Relaxed structures: Ti on Ga2AsP(001)

The contact is strained to fit the semiconductor's face, in one or more orientations, and the learned potential PET-MAD chose the terminations. DFT then relaxed each cell, with the semiconductor's middle held.

A periodic cell with two interfaces (As30Ga54P32Ti82), relaxed in r2SCAN:
198
Lattice="7.8608 3.9307 0 -7.8608 7.8615 0 2.0373 0.4122 41.129" pbc="T T T"
As 0 1.965 1.39
As 3.93 1.965 1.39
As -3.93 5.896 1.39
As 0 5.896 1.39
As 3.93 5.896 1.39
As 0 9.827 1.39
Ga 1.965 1.965 2.83
Ga -1.965 5.896 2.83
Ga 1.965 5.896 2.83
Ga 5.896 5.896 2.83
Ga -1.965 9.827 2.83
Ga 1.965 9.827 2.83
P -1.965 3.931 4.172
P 1.965 3.931 4.172
P 5.896 3.931 4.172
P -5.896 7.862 4.172
P -1.965 7.862 4.172
P 1.965 7.862 4.172
Ga 0 3.931 5.513
Ga 3.93 3.931 5.513
Ga 7.861 3.931 5.513
Ga -3.93 7.862 5.513
Ga 0 7.862 5.513
Ga 3.93 7.861 5.513
As 0.009 1.962 6.944
As -3.851 5.884 6.948
As 3.922 5.893 6.943
As -0.031 9.828 6.926
As 3.973 1.98 6.976
As -0.077 5.9 6.974
Ga 1.987 9.773 8.24
Ga 1.917 5.901 8.323
Ga 1.987 1.949 8.372
Ga 5.896 5.873 8.368
Ga -1.932 9.828 8.463
Ga -1.977 5.823 8.565
P -5.77 7.768 9.579
P 2.033 3.993 9.686
P 1.883 7.882 9.693
P -1.957 3.768 9.806
P 6.05 3.962 9.854
P -1.941 7.925 9.876
Ga 0.083 3.411 10.999
Ga 4.033 4.176 11.136
Ga 0.447 11.231 11.146
Ga -3.994 7.722 11.169
Ga -0.014 8.224 11.314
Ti 1.852 5.732 11.592
Ga 4.326 7.163 11.623
Ti 2.463 9.028 11.743
Ti -2.299 9.896 11.82
P -0.51 5.63 12.109
Ti 6.675 5.134 12.236
Ti 3.187 2.632 13.198
Ti 0.126 10.181 13.44
Ti -2.512 5.546 13.546
Ti 0.204 3.728 13.622
Ti -4.625 7.64 13.601
As 0.993 1.093 13.728
Ti 0.705 7.058 13.791
As 5.603 3.481 13.941
As 5.648 6.9 13.888
As -1.973 8.193 13.885
As 2.46 5.014 14.068
As 2.502 9.113 14.226
Ti 6.834 5.173 15.513
Ti 3.788 6.942 15.712
Ti 1.693 2.575 15.817
Ti -6.414 7.397 15.935
Ti 4.047 3.955 15.981
Ti -3.772 8.741 15.962
Ti -1.208 9.962 15.962
Ti -1.374 4.263 16.099
Ti -1.236 7.045 16.058
Ti 1.176 5.478 16.199
Ti -3.868 5.878 16.179
Ti 1.233 8.38 16.324
Ti -0.128 2.658 18.027
Ti 5.101 5.591 17.989
Ti 7.468 3.771 18.099
Ti 2.323 1.162 18.159
Ti 4.979 2.432 18.18
Ti 2.447 6.904 18.238
Ti 2.255 4.067 18.287
Ti -0.323 5.849 18.327
Ti -2.958 7.363 18.268
Ti 2.305 10.047 18.321
Ti -3.102 4.481 18.406
Ti -0.468 8.769 18.38
Ti 4.048 3.889 20.326
Ti -1.143 4.08 20.299
Ti 6.6 5.197 20.395
Ti -3.909 8.828 20.447
Ti 1.341 2.467 20.524
Ti 3.939 6.682 20.496
Ti -1.37 7.168 20.534
Ti 1.442 8.434 20.487
Ti 1.277 11.352 20.513
Ti 1.282 5.606 20.582
Ti -3.971 5.97 20.728
Ti -1.341 10.154 20.685
Ti 2.324 4.155 22.6
Ti -2.844 4.285 22.577
Ti 2.345 0.908 22.715
Ti -0.446 2.836 22.665
Ti 4.954 5.244 22.743
Ti -0.575 5.78 22.698
Ti 4.594 2.525 22.777
Ti 2.293 7.162 22.808
Ti -2.811 7.651 22.831
Ti -0.149 8.61 22.833
Ti 7.6 3.885 22.853
Ti 2.16 10.003 22.963
Ti 1.33 2.436 24.712
Ti 1.174 5.501 24.769
Ti -3.556 5.781 24.789
Ti -1.153 4.189 24.893
Ti 4.068 6.795 24.878
Ti 3.613 4.042 25.042
Ti -1.697 10.192 24.977
Ti 6.439 5.156 25.134
Ti -4.128 8.639 25.079
Ti -1.083 7.156 25.172
Ti 1.82 8.338 25.493
Ti 1.027 11.202 25.455
P -0.197 9.161 26.628
P 2.542 6.004 26.693
P 0.379 1.519 26.79
P 5.525 7.008 26.792
P 4.268 2.523 26.933
P -4.472 6.484 26.926
Ti 1.739 3.666 27.329
Ti -2.506 8.205 27.316
Ti -1.877 5.464 27.398
Ti -5.344 8.651 27.55
Ti 4.504 4.885 27.671
Ti 0.465 6.923 27.689
Ti 3.551 8.045 27.748
Ti 6.976 3.48 27.773
Ti 1.418 9.846 28.367
Ti 6.883 6.416 28.628
P 0.074 4.714 28.857
Ti 4.024 2.209 29.366
Ti -3.84 6.794 29.35
Ga -1.362 8.305 29.661
Ga 1.473 0.425 29.849
Ga 2.53 4.413 29.835
Ga -2.511 4.414 29.897
Ga 5.602 4.402 29.994
Ga 2.01 7.985 30.003
As -1.939 6.407 31.339
As 1.963 10.175 31.292
As 2.09 2.348 31.365
As 5.995 6.415 31.36
As -1.906 10.196 31.353
As 2.081 6.152 31.495
Ga 0.1 2.434 32.816
Ga -3.88 6.337 32.802
Ga 0.042 6.276 32.83
Ga 0.048 10.259 32.829
Ga 4.007 2.32 32.878
Ga 4.036 6.312 32.882
P 4.023 4.324 34.185
P 0.066 4.351 34.197
P 7.94 4.371 34.151
P -3.871 8.244 34.208
P 0.062 8.27 34.153
P 4.004 8.298 34.169
Ga -1.893 4.343 35.519
Ga 2.037 4.343 35.519
Ga 5.968 4.343 35.519
Ga -5.823 8.274 35.519
Ga -1.893 8.274 35.519
Ga 2.037 8.274 35.519
As 2.037 2.378 36.958
As -1.893 6.308 36.958
As 2.037 6.308 36.958
As 5.968 6.308 36.958
As -1.893 10.239 36.958
As 2.037 10.239 36.958
Ga 0.072 2.378 38.398
Ga 4.002 2.378 38.398
Ga -3.858 6.308 38.398
Ga 0.072 6.308 38.398
Ga 4.002 6.308 38.398
Ga 0.072 10.239 38.398
P 0.072 4.343 39.739
P 4.002 4.343 39.739
P 7.933 4.343 39.739
P -3.858 8.274 39.739
P 0.072 8.274 39.739
P 4.002 8.274 39.739
Ga 2.037 0.412 41.08
Ga -1.893 4.343 41.08
Ga 2.037 4.343 41.08
Ga 5.968 4.343 41.08
Ga -1.893 8.274 41.08
Ga 2.037 8.274 41.08

A periodic cell with two interfaces (As25Ga45P27Ti57), relaxed in r2SCAN:
154
Lattice="3.9304 3.9307 0 -11.7912 7.8615 0 1.38 -1.6524 38.5645" pbc="T T T"
As 0 1.965 1.39
As -7.861 5.896 1.39
As -3.93 5.896 1.39
As 0 5.896 1.39
As -7.861 9.827 1.39
Ga -1.965 1.965 2.83
Ga 1.965 1.965 2.83
Ga -5.896 5.896 2.83
Ga -1.965 5.896 2.83
Ga -5.896 9.827 2.83
P -5.896 3.931 4.172
P -1.965 3.931 4.172
P 1.965 3.931 4.172
P -9.826 7.862 4.172
P -5.896 7.862 4.172
Ga 0 0 5.513
Ga -3.93 3.931 5.513
Ga 0 3.931 5.513
Ga -7.861 7.861 5.513
Ga -3.93 7.861 5.513
As -0.018 1.959 6.931
As -3.933 5.915 6.948
As -7.906 5.874 6.966
As 0.052 5.929 6.956
As -7.869 9.798 6.952
Ga -1.937 6.01 8.325
Ga 1.927 1.822 8.371
Ga -5.919 5.965 8.352
Ga -1.921 1.902 8.452
Ga -5.936 9.821 8.46
P 2.01 3.77 9.662
P -1.796 4.098 9.673
P -5.825 4.035 9.79
P -9.894 7.797 9.81
P -5.999 7.795 9.812
Ga 3.866 3.501 11.225
Ga 0.208 4.015 11.155
Ga -3.649 4.058 11.2
Ga -4.084 7.871 11.197
Ga -7.979 7.996 11.261
Ti -1.656 6.036 11.411
P -1.073 1.937 11.588
Ti -6.111 5.686 11.813
Ti -3.207 2.027 13.07
Ti -8.438 5.853 13.269
As -5.152 3.877 13.421
Ti -3.664 6.357 13.357
Ti -8.03 9.662 13.407
Ti 0.16 1.977 13.515
As -1.611 4.356 13.807
As -6.178 7.56 13.811
As 2.086 3.85 14.003
As -10.005 7.782 13.955
Ti -6.463 5.199 15.122
Ti -3.537 4.454 15.605
Ti -1.571 6.431 15.58
Ti -1.715 2.136 15.741
Ti 0.151 4.188 15.743
Ti -8.054 7.576 15.735
Ti 1.852 1.915 15.836
Ti -6.088 9.548 15.769
Ti -0.026 -0.12 15.949
Ti -4.531 7.159 15.914
Ti -5.243 4.911 17.758
Ti -8.105 5.258 17.815
Ti 0.114 1.796 17.925
Ti -3.844 2.476 17.916
Ti -1.553 4.023 17.869
Ti -9.798 7.462 17.924
Ti -2.808 6.426 17.968
Ti -6.449 7.603 17.974
Ti -8.133 9.809 18.017
Ti 1.783 4.17 18.062
Ti 0.006 -0.08 20.039
Ti -4.55 7.1 19.973
Ti -1.805 2.191 20.083
Ti -6.035 9.513 20.11
Ti 1.629 2.308 20.182
Ti -0.188 4.579 20.226
Ti -6.879 5.581 20.218
Ti -8.337 7.961 20.209
Ti -3.083 4.657 20.3
Ti -1.536 7.064 20.32
Ti 2.001 4.212 22.172
Ti 1.588 0.307 22.315
Ti 3.706 2.045 22.278
Ti -0.248 2.435 22.29
Ti -4.864 5.222 22.357
Ti -8.579 6.093 22.415
Ti -3.353 7.606 22.372
Ti -6.344 7.673 22.364
Ti -3.467 2.692 22.689
Ti -1.848 4.976 22.884
P 0.31 4.157 23.996
P -0.236 0.146 24.083
P -5.532 3.539 24.082
P -8.364 8.03 24.164
P -4.888 8.34 24.304
Ti 1.877 2.172 24.606
Ti -6.804 5.876 24.74
Ti -1.326 2.281 24.843
Ti -6.38 10.241 24.772
P -2.978 4.058 24.97
Ti -3.591 6.417 25.002
Ti -0.503 5.79 25.499
Ti -5.066 4.336 26.452
Ti -0.642 0.087 26.563
Ti -8.656 8.17 26.642
Ti -4.728 8.256 26.748
Ga 0.94 2.345 27.01
Ga -2.376 2.326 27.287
Ga -6.783 6.308 27.277
Ga -6.625 10.114 27.312
Ga -2.645 6.168 27.37
As 1.339 0.406 28.733
As 1.355 4.192 28.71
As -2.54 4.223 28.826
As -6.479 4.301 28.827
As -6.519 8.191 28.874
Ga -0.65 0.286 30.231
Ga -4.474 4.222 30.291
Ga -0.574 4.238 30.252
Ga -8.525 8.186 30.29
Ga -4.512 8.171 30.305
P -0.584 2.261 31.586
P 3.345 2.282 31.61
P -8.456 6.215 31.608
P -4.514 6.199 31.611
P -0.586 6.192 31.616
Ga -2.55 2.278 32.955
Ga 1.38 2.278 32.955
Ga -6.481 6.209 32.955
Ga -2.55 6.209 32.955
Ga -6.481 10.14 32.955
As 1.38 0.313 34.394
As -6.481 4.244 34.394
As -2.55 4.244 34.394
As 1.38 4.244 34.394
As -6.481 8.174 34.394
Ga -0.585 0.313 35.833
Ga -4.516 4.244 35.833
Ga -0.585 4.244 35.833
Ga -8.446 8.174 35.833
Ga -4.516 8.174 35.833
P -0.585 2.278 37.175
P 3.345 2.278 37.175
P -8.446 6.209 37.175
P -4.516 6.209 37.175
P -0.585 6.209 37.175
Ga -2.55 2.278 38.516
Ga 1.38 2.278 38.516
Ga -6.481 6.209 38.516
Ga -2.55 6.209 38.516
Ga -6.481 10.14 38.516

A periodic cell with two interfaces (As14Ga27P16Ti38), relaxed in r2SCAN:
95
Lattice="3.9304 3.9307 0 -7.8608 3.9307 0 -0.9886 1.7006 38.9263" pbc="T T T"
As 0 1.965 1.39
As -3.93 5.896 1.39
As 0 5.896 1.39
Ga -1.965 1.965 2.83
Ga -5.896 5.896 2.83
Ga -1.965 5.896 2.83
P -5.896 3.931 4.172
P -1.965 3.931 4.172
P 1.965 3.931 4.172
Ga -3.93 3.931 5.513
Ga 0 3.931 5.513
Ga -3.93 7.861 5.513
As -0.044 1.966 6.925
As -3.825 5.879 6.995
As -0.05 5.904 6.959
Ga -5.896 5.814 8.246
Ga -2.011 1.924 8.372
Ga -1.898 5.884 8.618
P 2.003 3.808 9.614
P -6.052 4.273 10.06
P -1.987 3.537 10.216
Ga -3.933 4.64 11.066
Ti 0.076 2.71 11.174
Ti -1.601 5.884 11.206
Ga -4.289 7.214 11.347
Ga 1.134 5.111 11.422
Ti -6.228 4.789 12.466
Ti -2.583 3.17 12.965
Ti -0.244 4.716 13.526
Ti -3.598 5.728 13.544
As -0.106 2.204 13.725
Ti 2.3 3.817 13.677
As -1.291 6.925 13.765
Ti -6.822 4.45 15.32
Ti -1.794 1.883 15.681
Ti -4.001 3.602 15.925
Ti -1.894 5.274 15.862
Ti 0.517 3.584 16.043
Ti -4.717 6.354 16.048
Ti -2.351 7.044 17.766
Ti 2.741 4.337 17.996
Ti 0.128 5.641 17.966
Ti -1.482 3.396 18.082
Ti -6.597 5.864 18.072
Ti -3.941 4.781 18.491
Ti -6.114 4.119 20.226
Ti -3.183 2.823 20.265
Ti 0.592 3.805 20.328
Ti -0.863 1.474 20.424
Ti -1.791 5.269 20.352
Ti -4.689 6.569 20.632
Ti -4.037 4.392 22.217
Ti -1.327 3.491 22.595
Ti -7.058 5.612 22.588
Ti -0.018 5.816 22.603
Ti -2.66 6.808 22.681
Ti 2.145 4.35 22.768
P -4.928 6.081 23.561
P -3.102 3.416 24.471
P -3.82 8.105 24.565
Ti -5.373 3.98 25.029
Ti -1.329 2.014 25.097
Ti -0.419 5.007 25.188
Ti -3.283 5.773 25.366
Ti -6.218 6.943 25.429
Ti -2.996 3.436 27.043
P 1.422 4.949 26.977
Ti -3.888 8.149 27.028
Ga -0.253 2.959 27.254
Ga -1.66 6.073 27.352
Ga -5.036 5.607 27.451
As -4.971 3.785 29.104
As -1.11 4.099 29.191
As -4.883 7.64 29.246
Ga -2.994 3.594 30.62
Ga 0.933 3.666 30.572
Ga -2.984 7.564 30.698
P -6.886 5.642 31.967
P -2.947 5.581 31.988
P 0.971 5.597 31.977
Ga -0.989 1.701 33.317
Ga -4.919 5.631 33.317
Ga -0.989 5.631 33.317
As -4.919 3.666 34.755
As -0.989 3.666 34.755
As -4.919 7.597 34.755
Ga -2.954 3.666 36.195
Ga 0.977 3.666 36.195
Ga -2.954 7.597 36.195
P -6.884 5.631 37.537
P -2.954 5.631 37.537
P 0.977 5.631 37.537
Ga -0.989 1.701 38.878
Ga -4.919 5.631 38.878
Ga -0.989 5.631 38.878

A periodic cell with two interfaces (As22Ga36P19Ti48), relaxed in r2SCAN:
125
Lattice="3.9304 3.9307 0 -7.8608 7.8615 0 -0.7874 3.7828 38.8411" pbc="T T T"
As 0 1.965 1.39
As -3.93 5.896 1.39
As 0 5.896 1.39
As -3.93 9.827 1.39
Ga -1.965 5.896 2.83
Ga 1.965 5.896 2.83
Ga -5.896 9.827 2.83
Ga -1.965 9.827 2.83
P -1.965 3.931 4.172
P 1.965 3.931 4.172
P -5.896 7.862 4.172
P -1.965 7.862 4.172
Ga 0 3.931 5.513
Ga -3.93 7.862 5.513
Ga 0 7.861 5.513
Ga -3.93 11.792 5.513
As -0.049 1.975 6.937
As -3.91 9.831 6.907
As -3.899 5.894 6.998
As 0.009 5.89 6.971
Ga -5.906 9.786 8.261
Ga 1.956 5.909 8.434
Ga -1.989 9.79 8.388
Ga -1.904 5.936 8.474
P 2.215 3.804 9.698
P -5.906 7.902 9.676
P -1.923 3.921 9.822
P -2.04 7.928 9.809
Ga 0.156 3.579 10.924
Ga -4.001 7.706 11.11
Ti 2.3 5.553 11.473
Ga -3.455 11.219 11.459
Ti -5.831 9.789 11.637
Ga -1.027 9.044 11.734
As -0.134 6.025 11.793
Ti -2.188 4.509 12.238
Ti -5.318 7.249 13.488
Ti -3.316 9.241 13.507
Ti 0.42 4.076 13.584
Ti -4.217 12.064 13.724
As -3.009 6.2 13.947
Ti -0.531 7.437 13.88
As 2.106 6.37 14.071
As -5.948 9.804 14.172
Ti -1.772 4.655 15.646
Ti -0.801 9.503 15.889
Ti 0.013 2.393 16.024
Ti 2.183 4.204 16.029
Ti -2.604 7.519 16.069
Ti -2.725 11.443 16.081
Ti 0.379 6.34 16.166
Ti -4.558 9.419 16.303
Ti 0.287 4.295 18.145
Ti 2.281 6.349 18.209
Ti -4.524 7.369 18.154
Ti 0.363 8.43 18.201
Ti -2.53 9.372 18.221
Ti -1.551 6.382 18.309
Ti -6.644 9.374 18.343
Ti -4.662 11.361 18.475
Ti -1.548 4.298 20.424
Ti 0.501 6.27 20.378
Ti -4.644 9.282 20.389
Ti -2.63 11.33 20.369
Ti -3.432 6.391 20.462
Ti -1.416 8.277 20.471
Ti -6.677 11.273 20.693
Ti -4.631 13.256 20.683
Ti -1.327 6.178 22.533
Ti 0.374 8.303 22.506
Ti -3.239 8.469 22.533
Ti -4.437 11.004 22.529
Ti -1.437 10.551 22.573
Ti -6.45 9.315 22.837
Ti 2.588 6.987 23.04
Ti 0.908 4.606 23.296
As -3.328 6.398 24.105
P -4.695 12.818 24.057
P 0.357 6.768 24.604
P -2.94 10.283 24.572
Ti -1.506 8.325 24.821
Ti -4.661 8.273 24.992
Ti -1.92 4.722 25.283
Ti -5.26 10.83 25.333
As 0.184 3.41 25.676
Ti -3.152 12.605 25.858
Ti 1.99 5.715 26.086
Ga -2.871 6.786 26.738
Ti -0.267 7.723 27.043
Ti -2.985 9.62 26.964
Ga -5.146 7.806 27.627
Ga -4.668 11.632 27.817
Ga -1.484 3.966 27.858
As -0.829 9.562 28.906
As -0.74 5.964 29.01
As -4.771 13.686 29.122
As -4.707 9.645 29.22
Ga -2.748 5.789 30.453
Ga 1.111 5.748 30.581
Ga -2.668 9.629 30.577
Ga -6.731 9.698 30.587
P -2.756 7.685 31.904
P 1.175 7.752 31.866
P -2.748 11.634 31.877
P -6.687 11.653 31.912
Ga -0.787 3.783 33.231
Ga -4.718 7.713 33.231
Ga -0.787 7.713 33.231
Ga -4.718 11.644 33.231
As -0.787 5.748 34.67
As -4.718 9.679 34.67
As -0.787 9.679 34.67
As -4.718 13.61 34.67
Ga -2.753 5.748 36.11
Ga 1.178 5.748 36.11
Ga -6.683 9.679 36.11
Ga -2.753 9.679 36.11
P -2.753 7.713 37.452
P 1.178 7.713 37.452
P -6.683 11.644 37.452
P -2.753 11.644 37.452
Ga -0.787 3.783 38.793
Ga -4.718 7.714 38.793
Ga -0.787 7.713 38.793
Ga -4.718 11.644 38.793
